Relaxed point defects in Cd2TeSe (P-4m2)

Each is one defect in a periodic cell, named by the atoms that it adds and removes. Nearby atoms may have rearranged, and its site needn't be the most stable one. Unless it was free, the lattice is the bulk crystal's, which may come from another functional.

One interstitial In atom (Cd32InSe16Te16), relaxed in r2SCAN+rVV10 with the lattice free:
65
Lattice="-9.0002 -9.0002 0 -9.0002 9.0002 0 27.0006 0 -12.6093" pbc="T T T"
Te 18.025 -4.506 -12.599
Te 9.025 -0.012 -12.599
Te 13.48 -0.012 -12.599
Te 13.48 4.494 -12.599
Cd 8.972 -2.289 -10.973
Cd 13.533 -2.289 -10.973
Cd 17.972 -2.228 -10.973
Cd 13.533 6.772 -10.973
Cd 13.507 -6.759 -10.937
Cd 8.998 2.241 -10.924
Cd 13.507 2.241 -10.924
Cd 17.998 2.241 -10.937
Se 11.253 -2.399 -9.561
Se 11.253 6.882 -9.561
Se 11.253 -6.759 -9.498
Se 6.753 -2.259 -9.491
Se 15.753 -2.259 -9.491
Se 6.748 2.241 -9.476
Se 11.253 2.241 -9.463
Se 15.757 2.241 -9.476
Cd 11.253 -0.229 -8.129
Cd 11.253 4.711 -8.129
Cd 11.253 -4.566 -7.996
Cd 6.788 -4.503 -8.047
Cd 2.252 0.048 -7.996
Cd 6.717 -0.015 -8.047
Cd 15.788 -0.015 -8.047
Cd 6.717 4.497 -8.047
Te 4.552 -4.459 -6.321
Te 9.004 -4.51 -6.321
Te 8.953 -0.058 -6.321
Te 0.004 -0.007 -6.321
Te 4.501 -0.007 -6.321
In 11.253 2.241 -6.321
Te 4.501 4.49 -6.321
Te 8.953 4.541 -6.321
Te 4.552 8.942 -6.321
Cd -4.492 -2.294 -4.595
Cd -0.004 -2.223 -4.595
Cd 4.509 -2.223 -4.595
Cd 0.059 2.241 -4.646
Cd 4.446 2.241 -4.646
Cd -0.004 6.706 -4.595
Cd -0.218 -6.759 -4.513
Cd -4.278 2.241 -4.513
Se -6.748 -2.263 -3.165
Se 2.252 -2.254 -3.165
Se -6.748 2.241 -3.178
Se -2.388 -6.759 -3.08
Se -2.248 -2.259 -3.15
Se -2.108 2.241 -3.08
Se 2.252 2.241 -3.143
Se -2.248 6.741 -3.15
Cd -6.748 -4.504 -1.704
Cd -2.278 -4.478 -1.669
Cd -11.278 -0.039 -1.669
Cd -6.748 -0.013 -1.718
Cd -2.217 -0.039 -1.669
Cd 2.252 -0.013 -1.704
Cd -6.748 4.496 -1.718
Cd -2.217 4.522 -1.669
Te -9.001 0.014 -0.042
Te -4.495 0.014 -0.042
Te -9.001 4.469 -0.042
Te -4.495 4.469 -0.042
